Relaxed surfaces of MgFeIr (Imma)

Miller indices refer to the conventional cell with roughly a = 4.8 Å, b = 5.3 Å, c = 6.9 Å. A slab's termination, or an adsorbate's site, needn't be the most stable one. Unless it was free, the lattice is the bulk crystal's, which may come from another functional.

A (001) slab (16 Fe, 16 Ir and 16 Mg atoms, net moment 1.1 μB), relaxed in r2SCAN:
48
Lattice="4.9376 0 0 0 11.015 0 0 0 27.8902" pbc="T T F"
Fe 1.178 9.638 7.282
Fe 3.76 9.638 7.282
Mg 0 1.275 8.002
Mg 0 6.987 8.002
Ir 2.469 0.071 8.806
Ir 2.469 8.19 8.806
Ir 2.469 2.85 8.959
Ir 2.469 5.412 8.959
Mg 0 4.131 9.696
Mg 0 9.638 9.78
Fe 1.233 1.433 10.534
Fe 3.705 1.433 10.534
Fe 1.233 6.828 10.534
Fe 3.705 6.828 10.534
Mg 2.469 9.638 11.295
Mg 2.469 4.131 11.391
Ir 0 0.013 12.217
Ir 0 8.248 12.217
Ir 0 2.753 12.29
Ir 0 5.508 12.29
Mg 2.469 1.377 13.149
Mg 2.469 6.884 13.149
Fe 1.237 9.638 13.908
Fe 3.701 9.638 13.908
Fe 1.232 4.131 13.982
Fe 3.705 4.131 13.982
Mg 0 1.376 14.741
Mg 0 6.885 14.741
Ir 2.469 0 15.601
Ir 2.469 8.261 15.601
Ir 2.469 2.74 15.673
Ir 2.469 5.521 15.673
Mg 0 9.638 16.499
Mg 0 4.131 16.595
Fe 1.236 1.321 17.356
Fe 3.702 1.321 17.356
Fe 1.236 6.941 17.356
Fe 3.702 6.941 17.356
Mg 2.469 4.131 18.11
Mg 2.469 9.638 18.195
Ir 0 8.357 18.931
Ir 0 10.919 18.931
Ir 0 2.683 19.084
Ir 0 5.579 19.084
Mg 2.469 1.479 19.889
Mg 2.469 6.782 19.889
Fe 1.291 4.131 20.608
Fe 3.647 4.131 20.608

A (001) slab with N added as an adsorbate (32 Fe, 32 Ir, 32 Mg and 1 N atoms, net moment 2.2 μB), relaxed in r2SCAN with the first 52 atoms held:
97
Lattice="9.8753 0 0 0 11.015 0 0 0 27.8902" pbc="T T F"
Fe 1.178 9.638 6.032
Fe 3.76 9.638 6.032
Fe 6.116 9.638 6.032
Fe 8.697 9.638 6.032
Mg 0 1.275 6.752
Mg 4.938 1.275 6.752
Mg 0 6.987 6.752
Mg 4.938 6.987 6.752
Ir 2.469 0.071 7.556
Ir 7.406 0.071 7.556
Ir 2.469 8.19 7.556
Ir 7.406 8.19 7.556
Ir 2.469 2.85 7.709
Ir 7.406 2.85 7.709
Ir 2.469 5.412 7.709
Ir 7.406 5.412 7.709
Mg 0 4.131 8.446
Mg 4.938 4.131 8.446
Mg 0 9.638 8.53
Mg 4.938 9.638 8.53
Fe 1.233 1.433 9.284
Fe 3.705 1.433 9.284
Fe 6.171 1.433 9.284
Fe 8.642 1.433 9.284
Fe 1.233 6.828 9.284
Fe 3.705 6.828 9.284
Fe 6.171 6.828 9.284
Fe 8.642 6.828 9.284
Mg 2.469 9.638 10.045
Mg 7.406 9.638 10.045
Mg 2.469 4.131 10.141
Mg 7.406 4.131 10.141
Ir 0 0.013 10.967
Ir 4.938 0.013 10.967
Ir 0 2.753 11.04
Ir 4.938 2.753 11.04
Ir 0 5.508 11.04
Ir 4.938 5.508 11.04
Ir 0 8.248 10.967
Ir 4.938 8.248 10.967
Mg 2.469 1.377 11.899
Mg 7.406 1.377 11.899
Mg 2.469 6.884 11.899
Mg 7.406 6.884 11.899
Fe 1.232 4.131 12.732
Fe 3.705 4.131 12.732
Fe 6.17 4.131 12.732
Fe 8.643 4.131 12.732
Fe 1.237 9.638 12.658
Fe 3.701 9.638 12.658
Fe 6.174 9.638 12.658
Fe 8.639 9.638 12.658
Mg 0.003 1.373 13.49
Mg 4.935 1.373 13.49
Mg 0.008 6.884 13.492
Mg 4.93 6.884 13.492
Ir 7.406 8.268 14.341
Ir 2.469 2.741 14.428
Ir 7.406 2.741 14.426
Ir 2.469 5.514 14.438
Ir 7.406 5.522 14.408
Ir 2.469 8.259 14.36
Ir 2.469 11.009 14.353
Ir 7.406 11.012 14.352
Mg 0.001 4.111 15.345
Mg 4.937 4.111 15.345
Mg 0.006 9.635 15.25
Mg 4.931 9.635 15.25
Fe 1.239 1.322 16.109
Fe 3.698 1.322 16.109
Fe 6.175 1.313 16.093
Fe 8.638 1.313 16.093
Fe 1.242 6.936 16.13
Fe 3.696 6.936 16.13
Fe 6.172 6.949 16.081
Fe 8.641 6.949 16.081
Mg 2.469 4.108 16.892
Mg 7.406 4.128 16.855
Mg 7.406 9.637 16.944
Mg 2.469 9.63 16.962
Ir 4.95 8.359 17.684
Ir 9.863 8.359 17.684
Ir 0.003 10.921 17.681
Ir 4.934 10.921 17.681
Ir 5.005 5.552 17.768
Ir 9.808 5.552 17.768
Ir 4.948 2.661 17.865
Ir 9.864 2.661 17.865
Mg 2.469 1.47 18.62
Mg 7.406 1.456 18.639
Mg 7.406 6.788 18.612
Mg 2.469 6.827 18.78
Fe 6.26 4.107 19.371
Fe 8.552 4.107 19.371
Fe 1.181 4.262 19.368
Fe 3.757 4.262 19.368
N 2.469 5.226 20.135

A (001) slab with O added as an adsorbate (32 Fe, 32 Ir, 32 Mg and 1 O atoms, net moment 1.6 μB), relaxed in r2SCAN with the first 52 atoms held:
97
Lattice="9.8753 0 0 0 11.015 0 0 0 27.8902" pbc="T T F"
Fe 1.178 9.638 6.032
Fe 3.76 9.638 6.032
Fe 6.116 9.638 6.032
Fe 8.697 9.638 6.032
Mg 0 1.275 6.752
Mg 4.938 1.275 6.752
Mg 0 6.987 6.752
Mg 4.938 6.987 6.752
Ir 2.469 0.071 7.556
Ir 7.406 0.071 7.556
Ir 2.469 8.19 7.556
Ir 7.406 8.19 7.556
Ir 2.469 2.85 7.709
Ir 7.406 2.85 7.709
Ir 2.469 5.412 7.709
Ir 7.406 5.412 7.709
Mg 0 4.131 8.446
Mg 4.938 4.131 8.446
Mg 0 9.638 8.53
Mg 4.938 9.638 8.53
Fe 1.233 1.433 9.284
Fe 3.705 1.433 9.284
Fe 6.171 1.433 9.284
Fe 8.642 1.433 9.284
Fe 1.233 6.828 9.284
Fe 3.705 6.828 9.284
Fe 6.171 6.828 9.284
Fe 8.642 6.828 9.284
Mg 2.469 9.638 10.045
Mg 7.406 9.638 10.045
Mg 2.469 4.131 10.141
Mg 7.406 4.131 10.141
Ir 0 0.013 10.967
Ir 4.938 0.013 10.967
Ir 0 2.753 11.04
Ir 4.938 2.753 11.04
Ir 0 5.508 11.04
Ir 4.938 5.508 11.04
Ir 0 8.248 10.967
Ir 4.938 8.248 10.967
Mg 2.469 1.377 11.899
Mg 7.406 1.377 11.899
Mg 2.469 6.884 11.899
Mg 7.406 6.884 11.899
Fe 1.232 4.131 12.732
Fe 3.705 4.131 12.732
Fe 6.17 4.131 12.732
Fe 8.643 4.131 12.732
Fe 1.237 9.638 12.658
Fe 3.701 9.638 12.658
Fe 6.174 9.638 12.658
Fe 8.639 9.638 12.658
Mg 0.004 1.372 13.489
Mg 4.933 1.372 13.489
Mg 0.007 6.885 13.494
Mg 4.93 6.885 13.494
Ir 7.406 8.262 14.344
Ir 7.406 11.012 14.343
Ir 2.469 2.739 14.424
Ir 7.406 2.732 14.414
Ir 2.469 5.518 14.431
Ir 7.406 5.516 14.416
Ir 2.469 8.26 14.361
Ir 2.469 11.014 14.352
Mg 0.001 4.108 15.336
Mg 4.937 4.108 15.336
Mg 0.008 9.636 15.25
Mg 4.93 9.636 15.25
Fe 1.239 1.334 16.117
Fe 3.698 1.334 16.117
Fe 6.174 1.308 16.093
Fe 8.639 1.308 16.093
Fe 1.243 6.936 16.137
Fe 3.694 6.936 16.137
Fe 6.169 6.955 16.085
Fe 8.644 6.955 16.085
Mg 2.469 4.115 16.874
Mg 7.406 4.104 16.851
Mg 7.406 9.642 16.942
Mg 2.469 9.642 16.96
Ir 4.945 8.364 17.686
Ir 9.868 8.364 17.686
Ir 4.942 10.928 17.677
Ir 9.871 10.928 17.677
Ir 5.014 5.541 17.757
Ir 9.799 5.541 17.757
Ir 0.004 2.692 17.858
Ir 4.933 2.692 17.858
Mg 2.469 1.511 18.641
Mg 7.406 1.468 18.63
Mg 7.406 6.792 18.615
Mg 2.469 6.857 18.764
Fe 6.259 4.114 19.375
Fe 8.554 4.114 19.375
Fe 1.196 4.236 19.395
Fe 3.742 4.236 19.395
O 2.469 5.396 20.107

A (001) slab (32 Fe, 32 Ir and 32 Mg atoms, net moment 1.7 μB), relaxed in r2SCAN with the first 52 atoms held:
96
Lattice="9.8753 0 0 0 11.015 0 0 0 27.8902" pbc="T T F"
Fe 1.178 9.638 6.032
Fe 3.76 9.638 6.032
Fe 6.116 9.638 6.032
Fe 8.697 9.638 6.032
Mg 0 1.275 6.752
Mg 4.938 1.275 6.752
Mg 0 6.987 6.752
Mg 4.938 6.987 6.752
Ir 2.469 0.071 7.556
Ir 7.406 0.071 7.556
Ir 2.469 8.19 7.556
Ir 7.406 8.19 7.556
Ir 2.469 2.85 7.709
Ir 7.406 2.85 7.709
Ir 2.469 5.412 7.709
Ir 7.406 5.412 7.709
Mg 0 4.131 8.446
Mg 4.938 4.131 8.446
Mg 0 9.638 8.53
Mg 4.938 9.638 8.53
Fe 1.233 1.433 9.284
Fe 3.705 1.433 9.284
Fe 6.171 1.433 9.284
Fe 8.642 1.433 9.284
Fe 1.233 6.828 9.284
Fe 3.705 6.828 9.284
Fe 6.171 6.828 9.284
Fe 8.642 6.828 9.284
Mg 2.469 9.638 10.045
Mg 7.406 9.638 10.045
Mg 2.469 4.131 10.141
Mg 7.406 4.131 10.141
Ir 0 0.013 10.967
Ir 4.938 0.013 10.967
Ir 0 2.753 11.04
Ir 4.938 2.753 11.04
Ir 0 5.508 11.04
Ir 4.938 5.508 11.04
Ir 0 8.248 10.967
Ir 4.938 8.248 10.967
Mg 2.469 1.377 11.899
Mg 7.406 1.377 11.899
Mg 2.469 6.884 11.899
Mg 7.406 6.884 11.899
Fe 1.232 4.131 12.732
Fe 3.705 4.131 12.732
Fe 6.17 4.131 12.732
Fe 8.643 4.131 12.732
Fe 1.237 9.638 12.658
Fe 3.701 9.638 12.658
Fe 6.174 9.638 12.658
Fe 8.639 9.638 12.658
Mg 0.001 1.375 13.49
Mg 4.936 1.375 13.49
Mg 0 6.886 13.49
Mg 4.937 6.886 13.49
Ir 2.469 0.001 14.349
Ir 7.406 0.001 14.349
Ir 2.469 8.26 14.35
Ir 7.406 8.261 14.346
Ir 2.469 2.741 14.423
Ir 7.406 2.738 14.42
Ir 2.469 5.521 14.423
Ir 7.406 5.521 14.421
Mg 0.002 9.639 15.25
Mg 4.936 9.639 15.25
Mg 4.939 4.131 15.344
Mg 9.873 4.131 15.344
Fe 1.237 1.32 16.105
Fe 3.701 1.32 16.105
Fe 6.174 1.318 16.103
Fe 8.639 1.318 16.103
Fe 1.236 6.942 16.107
Fe 3.702 6.942 16.107
Fe 6.174 6.944 16.101
Fe 8.639 6.944 16.101
Mg 2.469 4.134 16.858
Mg 7.406 4.125 16.857
Mg 2.469 9.637 16.947
Mg 7.406 9.639 16.943
Ir 4.944 8.357 17.679
Ir 9.869 8.357 17.679
Ir 0.002 10.92 17.681
Ir 4.935 10.92 17.681
Ir 4.943 2.683 17.832
Ir 9.869 2.683 17.832
Ir 4.944 5.579 17.831
Ir 9.869 5.579 17.831
Mg 2.469 1.483 18.637
Mg 7.406 1.478 18.637
Mg 2.469 6.777 18.64
Mg 7.406 6.786 18.632
Fe 1.287 4.126 19.352
Fe 3.651 4.126 19.352
Fe 6.228 4.134 19.357
Fe 8.585 4.134 19.357
